Relaxed point defects in SrAg2Ga (Pnma)

Each is one defect in a periodic cell, named by the atoms that it adds and removes. Nearby atoms may have rearranged, and its site needn't be the most stable one. Unless it was free, the lattice is the bulk crystal's, which may come from another functional.

One interstitial H atom (Ag16Ga8HSr8), relaxed in r2SCAN with the lattice free:
33
Lattice="-0.0293 7.5076 6.2425 0.0479 -7.0905 5.7274 8.3567 -0.2521 -5.9711" pbc="T T T"
Ag 6.738 -0.671 -3.75
Ga 7.262 1.348 -2.065
Sr 8.063 -1.791 -0.872
Ag 5.732 3.058 -0.655
Sr 8.036 5.51 -0.604
Ag 5.475 0.239 -0.337
Ag 2.699 -0.301 0.422
Ga 5.443 -2.239 0.778
Ga 5.2 5.177 0.995
H 4.161 -2.905 1.655
Sr 4.539 -5.287 1.963
Ga 1.009 -1.488 2.137
Sr 4.475 1.961 2.226
Ag 6.767 -0.475 2.298
Ag 7.204 -3.283 2.52
Ag 7.001 4.059 2.658
Ag 1.315 -3.897 3.348
Ag 1.425 3.405 3.636
Sr 3.878 -1.797 3.738
Ag 1.613 0.613 3.735
Ga 7.324 1.63 3.858
Sr 3.877 5.511 4.028
Ga 3.166 -5.004 4.956
Ga 3.174 2.227 5.25
Ag 5.818 3.271 5.29
Ag 5.526 0.492 5.526
Ag 2.845 -0.145 6.471
Sr 0.326 -5.303 6.639
Ag 2.6 -2.937 6.614
Sr 0.3 1.962 6.847
Ag 2.379 4.356 6.811
Ga 1.083 -1.297 8.117
Ag 1.643 0.828 9.679
